Relaxed structures from a DFT study of HfCl adsorbed on Si-terminated HfSi(210) (axes b < c < a)

They can include metastable forms and reference structures, such as a clean host or a free molecule. Learned potentials proposed many of the starting structures, and made any amorphous part.

A slab (ClHf25Si24), relaxed in rev-vdW-DF2 with the first 20 atoms held:
50
Lattice="11.48 0 0 -4.7718 9.3161 0 0 0 22.5" pbc="T T F"
Si 0.788 1.233 6
Si 4.815 4.577 6
Si -1.598 5.891 6
Si 2.429 9.235 6
Hf 9.566 1.217 6.156
Hf 3.223 2.393 6.156
Hf 7.18 5.875 6.156
Hf 0.837 7.051 6.156
Hf 6.514 2.595 6.669
Hf 0.172 3.771 6.669
Hf 4.129 7.253 6.669
Hf -2.214 8.428 6.669
Si 4.923 0.411 6.825
Si 8.95 3.754 6.825
Si 2.537 5.069 6.825
Si 6.564 8.412 6.825
Si 2.329 3.303 8.543
Si 7.395 4.618 8.543
Si -0.057 7.961 8.543
Si 5.009 9.276 8.543
Hf 2.3 9.301 8.692
Hf 0.733 1.099 8.77
Hf 4.692 4.589 8.753
Hf -1.645 5.764 8.764
Hf 4.029 1.339 9.24
Hf 9.18 2.488 9.25
Hf 1.633 5.967 9.218
Hf 6.815 7.143 9.259
Si 4.088 7.152 9.314
Si 6.459 2.521 9.397
Si 0.074 3.747 9.357
Si -2.302 8.418 9.355
Si 2.505 7.955 10.959
Hf 2.231 3.33 11.195
Hf 7.373 4.541 11.201
Hf -0.142 8.001 11.216
Hf 4.911 9.144 11.241
Si -0.17 2.052 11.364
Si 4.949 3.329 11.379
Si -2.522 6.731 11.35
Hf 1.597 0.076 11.643
Hf -0.791 4.721 11.64
Hf 6.756 1.165 11.672
Hf 4.336 5.955 11.658
Si 9.026 2.568 12.047
Si 3.985 1.199 12.057
Si 1.621 5.871 12.122
Si 6.677 7.193 12.079
Hf 2.82 8.004 13.5
Cl 3.392 8.414 15.736

A slab (ClHf25Si24), relaxed in rev-vdW-DF2 with the first 20 atoms held:
50
Lattice="11.48 0 0 -4.7718 9.3161 0 0 0 22.5" pbc="T T F"
Si 0.788 1.233 6
Si 4.815 4.577 6
Si -1.598 5.891 6
Si 2.429 9.235 6
Hf 9.566 1.217 6.156
Hf 3.223 2.393 6.156
Hf 7.18 5.875 6.156
Hf 0.837 7.051 6.156
Hf 6.514 2.595 6.669
Hf 0.172 3.771 6.669
Hf 4.129 7.253 6.669
Hf -2.214 8.428 6.669
Si 4.923 0.411 6.825
Si 8.95 3.754 6.825
Si 2.537 5.069 6.825
Si 6.564 8.412 6.825
Si 2.329 3.303 8.543
Si 7.395 4.618 8.543
Si -0.057 7.961 8.543
Si 5.009 9.276 8.543
Hf 0.761 1.089 8.696
Hf 4.677 4.612 8.764
Hf -1.665 5.783 8.758
Hf 2.299 9.271 8.761
Hf 4.032 1.338 9.245
Hf 9.151 2.498 9.223
Hf 6.794 7.141 9.245
Si 0.067 3.795 9.311
Hf 1.656 6.013 9.255
Si 6.441 2.525 9.362
Si 4.072 7.187 9.355
Si -2.308 8.427 9.393
Si -0.203 2.044 10.961
Hf 2.167 3.296 11.238
Hf 7.364 4.521 11.202
Hf -0.132 7.989 11.196
Hf 4.996 9.18 11.221
Si 4.922 3.318 11.365
Si -2.527 6.726 11.38
Si 2.57 7.989 11.35
Hf 6.73 1.253 11.635
Hf 4.356 5.91 11.633
Hf 1.539 0.139 11.679
Hf -0.756 4.694 11.661
Si 4.006 1.167 12.046
Si 9.071 2.539 12.121
Si 1.616 5.869 12.078
Si 6.661 7.189 12.059
Hf 0.024 2.259 13.504
Cl 0.695 2.492 15.737

A slab (ClHf25Si24), relaxed in rev-vdW-DF2 with the first 20 atoms held:
50
Lattice="11.48 0 0 -4.7718 9.3161 0 0 0 22.5" pbc="T T F"
Si 0.788 1.233 6
Si 4.815 4.577 6
Si -1.598 5.891 6
Si 2.429 9.235 6
Hf 9.566 1.217 6.156
Hf 3.223 2.393 6.156
Hf 7.18 5.875 6.156
Hf 0.837 7.051 6.156
Hf 6.514 2.595 6.669
Hf 0.172 3.771 6.669
Hf 4.129 7.253 6.669
Hf -2.214 8.428 6.669
Si 4.923 0.411 6.825
Si 8.95 3.754 6.825
Si 2.537 5.069 6.825
Si 6.564 8.412 6.825
Si 2.329 3.303 8.543
Si 7.395 4.618 8.543
Si -0.057 7.961 8.543
Si 5.009 9.276 8.543
Hf 4.686 4.655 8.705
Hf 0.739 1.109 8.764
Hf -1.655 5.756 8.767
Hf 2.305 9.244 8.756
Hf 4.015 1.31 9.223
Hf 1.645 5.994 9.234
Hf 6.787 7.147 9.248
Si 6.473 2.497 9.301
Hf 9.204 2.482 9.259
Si 0.081 3.755 9.351
Si 4.065 7.184 9.41
Si -2.314 8.405 9.357
Si 4.883 3.305 10.957
Hf 2.229 3.331 11.207
Hf 7.298 4.485 11.245
Hf -0.154 7.986 11.194
Hf 4.983 9.197 11.202
Si -0.143 2.068 11.351
Si -2.552 6.711 11.353
Si 2.565 7.976 11.384
Hf 1.599 0.068 11.635
Hf 6.719 1.279 11.616
Hf -0.801 4.725 11.633
Hf 4.376 5.823 11.752
Si 1.572 5.853 12.029
Si 6.656 7.235 12.042
Si 9.046 2.528 12.092
Si 4.015 1.208 12.166
Hf 5.293 3.335 13.425
Cl 4.355 5.35 14.431

A slab (ClHf25Si24), relaxed in rev-vdW-DF2 with the first 20 atoms held:
50
Lattice="11.48 0 0 -4.7718 9.3161 0 0 0 22.5" pbc="T T F"
Si 0.788 1.233 6
Si 4.815 4.577 6
Si -1.598 5.891 6
Si 2.429 9.235 6
Hf 9.566 1.217 6.156
Hf 3.223 2.393 6.156
Hf 7.18 5.875 6.156
Hf 0.837 7.051 6.156
Hf 6.514 2.595 6.669
Hf 0.172 3.771 6.669
Hf 4.129 7.253 6.669
Hf -2.214 8.428 6.669
Si 4.923 0.411 6.825
Si 8.95 3.754 6.825
Si 2.537 5.069 6.825
Si 6.564 8.412 6.825
Si 2.329 3.303 8.543
Si 7.395 4.618 8.543
Si -0.057 7.961 8.543
Si 5.009 9.276 8.543
Hf 4.688 4.643 8.697
Hf 2.309 9.24 8.745
Hf 0.739 1.106 8.76
Hf -1.653 5.76 8.767
Hf 4.021 1.312 9.216
Hf 1.64 6 9.241
Hf 6.794 7.146 9.25
Si 6.48 2.483 9.335
Hf 9.194 2.483 9.254
Si 0.079 3.763 9.348
Si 4.072 7.18 9.396
Si -2.314 8.406 9.352
Si 4.884 3.301 10.961
Hf 2.237 3.351 11.211
Hf -0.156 7.995 11.194
Hf 4.987 9.2 11.198
Si -0.132 2.079 11.34
Hf 7.288 4.489 11.253
Si -2.557 6.715 11.363
Si 2.562 7.988 11.379
Hf 1.574 0.059 11.629
Hf -0.787 4.742 11.631
Hf 6.727 1.29 11.74
Hf 4.369 5.825 11.662
Si 9.08 2.558 12.048
Si 6.635 7.223 12.048
Si 3.967 1.217 12.087
Si 1.603 5.86 12.066
Hf 5.249 3.253 13.452
Cl 6.62 1.541 14.512

A slab (ClHf25Si24), relaxed in rev-vdW-DF2 with the first 20 atoms held:
50
Lattice="11.48 0 0 -4.7718 9.3161 0 0 0 22.5" pbc="T T F"
Si 0.788 1.233 6
Si 4.815 4.577 6
Si -1.598 5.891 6
Si 2.429 9.235 6
Hf 9.566 1.217 6.156
Hf 3.223 2.393 6.156
Hf 7.18 5.875 6.156
Hf 0.837 7.051 6.156
Hf 6.514 2.595 6.669
Hf 0.172 3.771 6.669
Hf 4.129 7.253 6.669
Hf -2.214 8.428 6.669
Si 4.923 0.411 6.825
Si 8.95 3.754 6.825
Si 2.537 5.069 6.825
Si 6.564 8.412 6.825
Si 2.329 3.303 8.543
Si 7.395 4.618 8.543
Si -0.057 7.961 8.543
Si 5.009 9.276 8.543
Hf 0.764 1.089 8.7
Hf -1.668 5.789 8.749
Hf 4.679 4.612 8.762
Hf 2.299 9.269 8.757
Hf 4.032 1.337 9.246
Hf 9.156 2.499 9.221
Hf 1.652 6.01 9.25
Hf 6.795 7.137 9.244
Si 0.063 3.807 9.332
Si 4.073 7.184 9.35
Si 6.441 2.523 9.356
Si -2.307 8.425 9.394
Si -0.203 2.037 10.961
Hf 7.371 4.517 11.199
Hf -0.13 7.987 11.194
Hf 4.999 9.172 11.219
Hf 2.166 3.287 11.251
Si 2.58 7.988 11.342
Si 4.927 3.314 11.362
Si -2.527 6.727 11.379
Hf 6.715 1.239 11.621
Hf 4.365 5.905 11.623
Hf 1.541 0.139 11.671
Hf -0.757 4.702 11.742
Si 4.004 1.165 12.047
Si 1.646 5.87 12.047
Si 9.052 2.506 12.083
Si 6.667 7.19 12.066
Hf -0.029 2.351 13.453
Cl -0.615 4.466 14.512
